Relaxed surfaces of LaYO2Cu2Se2 (Pmma)

Miller indices refer to the conventional cell with roughly a = 5.6 Å, b = 5.6 Å, c = 8.8 Å. A slab's termination, or an adsorbate's site, needn't be the most stable one. Unless it was free, the lattice is the bulk crystal's, which may come from another functional.

A (112) slab with CO added as an adsorbate (1 C, 12 Cu, 6 La, 13 O, 12 Se and 6 Y atoms), relaxed in r2SCAN with the first 25 atoms held:
50
Lattice="7.9436 0 0 -0.0172 11.8529 0 0 0 23.0573" pbc="T T F"
O 0.886 8.526 6.622
O 5.027 8.48 6.663
Se 4.946 0.012 6.934
Se 0.929 0.106 6.966
Cu 4.943 2.359 7.102
Cu 0.798 2.505 7.272
Se 6.773 3.883 7.253
La 0.946 6.286 7.294
Y 6.928 9.308 7.417
La 2.943 9.434 7.359
Se 2.91 3.709 7.482
Y 4.983 6.45 7.5
Cu 2.914 1.096 8.073
O 2.978 7.169 8.071
O 6.926 7.228 8.14
Cu 6.883 0.82 8.162
Cu 1.003 11.716 9.442
Cu 4.821 11.727 9.424
O 1.021 5.84 9.569
O 4.915 5.939 9.615
Se 1.024 9.289 9.973
Se 4.957 9.319 9.983
La 4.96 3.582 10.052
Y 1.044 3.71 10.262
Y 2.937 6.687 10.296
La 6.964 6.829 10.527
Se 2.963 1.099 10.588
Se 6.977 1.097 10.569
O 7.01 4.463 10.947
O 2.961 4.552 10.99
Cu 2.901 10.521 11.13
Cu 7.068 10.537 11.074
O 4.997 3.162 12.417
Cu 4.999 9.664 12.362
O 1 3.224 12.493
Cu 1.047 9.23 12.531
Se 1.116 6.683 13.023
Y 4.987 1.081 13.135
Y 6.937 3.935 13.052
La 1.024 0.949 13.194
La 3.038 4.101 13.263
Se 5.191 6.528 13.26
Cu 3.232 7.911 13.268
Se 6.987 10.311 13.536
Se 3.04 10.297 13.614
O 3.09 1.861 13.932
O 6.89 1.9 13.891
Cu 7.115 7.889 14.116
C 7.244 7.824 15.931
O 7.303 7.829 17.068

A (112) slab with CO added as an adsorbate (1 C, 12 Cu, 6 La, 13 O, 12 Se and 6 Y atoms), relaxed in r2SCAN with the first 25 atoms held:
50
Lattice="7.9436 0 0 -0.0172 11.8529 0 0 0 23.0573" pbc="T T F"
O 0.886 8.526 6.622
O 5.027 8.48 6.663
Se 4.946 0.012 6.934
Se 0.929 0.106 6.966
Cu 4.943 2.359 7.102
Cu 0.798 2.505 7.272
Se 6.773 3.883 7.253
La 0.946 6.286 7.294
Y 6.928 9.308 7.417
La 2.943 9.434 7.359
Se 2.91 3.709 7.482
Y 4.983 6.45 7.5
Cu 2.914 1.096 8.073
O 2.978 7.169 8.071
O 6.926 7.228 8.14
Cu 6.883 0.82 8.162
Cu 1.003 11.716 9.442
Cu 4.821 11.727 9.424
O 1.021 5.84 9.569
O 4.915 5.939 9.615
Se 1.024 9.289 9.973
Se 4.957 9.319 9.983
La 4.96 3.582 10.052
Y 1.044 3.71 10.262
Y 2.937 6.687 10.296
La 6.963 6.803 10.505
Se 2.956 1.105 10.582
Se 6.962 1.072 10.572
O 7.009 4.46 10.941
O 2.958 4.558 10.99
Cu 2.968 10.527 11.11
Cu 7.075 10.517 11.131
O 4.989 3.162 12.421
Cu 5.041 9.558 12.4
O 1.006 3.216 12.484
Cu 1.06 9.312 12.481
Y 4.986 1.076 13.132
Y 6.944 3.917 13.079
Se 1.079 6.708 13.071
La 1.036 0.95 13.193
La 3.032 4.096 13.264
Se 5.123 6.54 13.276
Cu 3.17 7.92 13.282
Cu 6.979 8.029 13.441
Se 3.053 10.307 13.592
Se 6.977 10.375 13.626
O 3.09 1.862 13.937
O 6.894 1.878 13.883
C 7.234 5.147 15.441
O 7.313 5.67 16.438

A (112) slab with CO added as an adsorbate (1 C, 12 Cu, 6 La, 13 O, 12 Se and 6 Y atoms), relaxed in r2SCAN with the first 25 atoms held:
50
Lattice="7.9436 0 0 -0.0172 11.8529 0 0 0 23.0573" pbc="T T F"
O 0.886 8.526 6.622
O 5.027 8.48 6.663
Se 4.946 0.012 6.934
Se 0.929 0.106 6.966
Cu 4.943 2.359 7.102
Cu 0.798 2.505 7.272
Se 6.773 3.883 7.253
La 0.946 6.286 7.294
Y 6.928 9.308 7.417
La 2.943 9.434 7.359
Se 2.91 3.709 7.482
Y 4.983 6.45 7.5
Cu 2.914 1.096 8.073
O 2.978 7.169 8.071
O 6.926 7.228 8.14
Cu 6.883 0.82 8.162
Cu 1.003 11.716 9.442
Cu 4.821 11.727 9.424
O 1.021 5.84 9.569
O 4.915 5.939 9.615
Se 1.024 9.289 9.973
Se 4.957 9.319 9.983
La 4.96 3.582 10.052
Y 1.044 3.71 10.262
Y 2.937 6.687 10.296
La 6.964 6.813 10.502
Se 2.957 1.106 10.583
Se 6.965 1.074 10.574
O 7.009 4.46 10.944
O 2.959 4.561 10.982
Cu 2.965 10.534 11.116
Cu 7.086 10.521 11.135
O 5.002 3.165 12.419
Cu 5.041 9.573 12.396
O 1 3.222 12.485
Cu 1.067 9.304 12.48
Y 4.999 1.085 13.139
Y 6.942 3.939 13.058
Se 1.064 6.699 13.077
La 1.039 0.96 13.198
La 3.033 4.1 13.281
Se 5.159 6.523 13.306
Cu 3.184 7.888 13.28
Cu 6.982 8.048 13.454
Se 3.05 10.285 13.594
Se 6.975 10.39 13.626
O 3.096 1.853 13.933
O 6.899 1.911 13.896
C 2.924 5.676 15.835
O 2.905 6.389 16.707

A (112) slab (12 Cu, 6 La, 12 O, 12 Se and 6 Y atoms), relaxed in r2SCAN with the first 25 atoms held:
48
Lattice="7.9436 0 0 -0.0172 11.8529 0 0 0 23.0573" pbc="T T F"
O 0.886 8.526 6.622
O 5.027 8.48 6.663
Se 4.946 0.012 6.934
Se 0.929 0.106 6.966
Cu 4.943 2.359 7.102
Cu 0.798 2.505 7.272
Se 6.773 3.883 7.253
La 0.946 6.286 7.294
Y 6.928 9.308 7.417
La 2.943 9.434 7.359
Se 2.91 3.709 7.482
Y 4.983 6.45 7.5
Cu 2.914 1.096 8.073
O 2.978 7.169 8.071
O 6.926 7.228 8.14
Cu 6.883 0.82 8.162
Cu 1.003 11.716 9.442
Cu 4.821 11.727 9.424
O 1.021 5.84 9.569
O 4.915 5.939 9.615
Se 1.024 9.289 9.973
Se 4.957 9.319 9.983
La 4.96 3.582 10.052
Y 1.044 3.71 10.262
Y 2.937 6.687 10.296
La 6.963 6.815 10.506
Se 2.958 1.108 10.584
Se 6.967 1.077 10.574
O 7.009 4.458 10.942
O 2.959 4.557 10.988
Cu 2.962 10.533 11.115
Cu 7.078 10.523 11.132
O 4.998 3.171 12.417
Cu 5.039 9.573 12.397
O 1.003 3.227 12.485
Cu 1.062 9.312 12.485
Y 4.995 1.091 13.141
Y 6.942 3.948 13.056
Se 1.065 6.688 13.079
La 1.036 0.965 13.201
La 3.034 4.113 13.264
Se 5.148 6.518 13.298
Cu 3.178 7.892 13.283
Cu 6.982 8.04 13.454
Se 3.049 10.291 13.592
Se 6.974 10.387 13.624
O 3.095 1.872 13.935
O 6.898 1.918 13.893

A (112) slab (12 Cu, 6 La, 12 O, 12 Se and 6 Y atoms), relaxed in HSE06+D4 with the first 25 atoms held:
48
Lattice="7.9436 0 0 -0.0172 11.8529 0 0 0 23.0573" pbc="T T F"
O 0.886 8.526 6.622
O 5.027 8.48 6.663
Se 4.946 0.012 6.934
Se 0.929 0.106 6.966
Cu 4.943 2.359 7.102
Cu 0.798 2.505 7.272
Se 6.773 3.883 7.253
La 0.946 6.286 7.294
Y 6.928 9.308 7.417
La 2.943 9.434 7.359
Se 2.91 3.709 7.482
Y 4.983 6.45 7.5
Cu 2.914 1.096 8.073
O 2.978 7.169 8.071
O 6.926 7.228 8.14
Cu 6.883 0.82 8.162
Cu 1.003 11.716 9.442
Cu 4.821 11.727 9.424
O 1.021 5.84 9.569
O 4.915 5.939 9.615
Se 1.024 9.289 9.973
Se 4.957 9.319 9.983
La 4.96 3.582 10.052
Y 1.044 3.71 10.262
Y 2.937 6.687 10.296
La 6.964 6.796 10.478
Se 2.96 1.134 10.574
Se 6.973 1.118 10.562
O 7.006 4.451 10.917
O 2.959 4.552 10.967
Cu 7.016 10.538 11.03
Cu 2.959 10.542 11.064
O 4.995 3.174 12.387
Cu 5.022 9.55 12.398
O 0.999 3.232 12.456
Cu 1.044 9.336 12.463
Y 6.938 3.936 13.014
Se 1.058 6.673 13.004
La 1.032 0.972 13.142
Y 4.99 1.097 13.092
La 3.031 4.1 13.216
Se 5.124 6.515 13.196
Cu 3.143 7.91 13.311
Cu 6.973 8.027 13.469
Se 3.039 10.332 13.553
Se 6.977 10.404 13.551
O 6.894 1.915 13.835
O 3.087 1.875 13.873

A (112) slab with CO added as an adsorbate (1 C, 12 Cu, 6 La, 13 O, 12 Se and 6 Y atoms), relaxed in HSE06+D4 with the first 25 atoms held:
50
Lattice="7.9436 0 0 -0.0172 11.8529 0 0 0 23.0573" pbc="T T F"
O 0.886 8.526 6.622
O 5.027 8.48 6.663
Se 4.946 0.012 6.934
Se 0.929 0.106 6.966
Cu 4.943 2.359 7.102
Cu 0.798 2.505 7.272
Se 6.773 3.883 7.253
La 0.946 6.286 7.294
Y 6.928 9.308 7.417
La 2.943 9.434 7.359
Se 2.91 3.709 7.482
Y 4.983 6.45 7.5
Cu 2.914 1.096 8.073
O 2.978 7.169 8.071
O 6.926 7.228 8.14
Cu 6.883 0.82 8.162
Cu 1.003 11.716 9.442
Cu 4.821 11.727 9.424
O 1.021 5.84 9.569
O 4.915 5.939 9.615
Se 1.024 9.289 9.973
Se 4.957 9.319 9.983
La 4.96 3.582 10.052
Y 1.044 3.71 10.262
Y 2.937 6.687 10.296
La 6.962 6.809 10.493
Se 2.967 1.122 10.576
Se 6.982 1.136 10.554
O 7.007 4.454 10.921
O 2.959 4.548 10.97
Cu 6.99 10.551 10.985
Cu 2.944 10.523 11.079
O 4.996 3.167 12.389
Cu 5.015 9.494 12.409
O 0.999 3.224 12.458
Cu 1.004 9.261 12.481
Y 6.939 3.923 13.008
Se 1.058 6.657 12.98
La 1.025 0.954 13.132
Y 4.989 1.084 13.084
Se 5.123 6.532 13.136
La 3.031 4.084 13.215
Cu 3.136 7.906 13.305
Se 6.975 10.386 13.478
Se 3.026 10.318 13.558
O 6.893 1.902 13.83
O 3.088 1.858 13.868
Cu 7.009 7.932 13.959
C 7.227 7.949 15.816
O 7.398 8.071 16.925

A (112) slab with CO added as an adsorbate (1 C, 12 Cu, 6 La, 13 O, 12 Se and 6 Y atoms), relaxed in HSE06+D4 with the first 25 atoms held:
50
Lattice="7.9436 0 0 -0.0172 11.8529 0 0 0 23.0573" pbc="T T F"
O 0.886 8.526 6.622
O 5.027 8.48 6.663
Se 4.946 0.012 6.934
Se 0.929 0.106 6.966
Cu 4.943 2.359 7.102
Cu 0.798 2.505 7.272
Se 6.773 3.883 7.253
La 0.946 6.286 7.294
Y 6.928 9.308 7.417
La 2.943 9.434 7.359
Se 2.91 3.709 7.482
Y 4.983 6.45 7.5
Cu 2.914 1.096 8.073
O 2.978 7.169 8.071
O 6.926 7.228 8.14
Cu 6.883 0.82 8.162
Cu 1.003 11.716 9.442
Cu 4.821 11.727 9.424
O 1.021 5.84 9.569
O 4.915 5.939 9.615
Se 1.024 9.289 9.973
Se 4.957 9.319 9.983
La 4.96 3.582 10.052
Y 1.044 3.71 10.262
Y 2.937 6.687 10.296
La 6.963 6.785 10.475
Se 2.961 1.133 10.573
Se 6.972 1.118 10.559
O 7.006 4.453 10.916
O 2.957 4.553 10.969
Cu 7.007 10.537 11.022
Cu 2.959 10.539 11.056
O 4.988 3.168 12.39
Cu 5.016 9.543 12.398
O 1.002 3.222 12.454
Cu 1.037 9.346 12.458
Y 6.941 3.908 13.031
Se 1.06 6.689 12.999
La 1.031 0.959 13.135
Y 4.982 1.086 13.083
La 3.027 4.088 13.215
Se 5.094 6.543 13.167
Cu 3.127 7.937 13.306
Cu 6.965 8.03 13.44
Se 6.972 10.403 13.549
Se 3.035 10.348 13.552
O 6.891 1.882 13.827
O 3.084 1.869 13.877
C 7.185 5.217 15.385
O 7.256 5.782 16.351
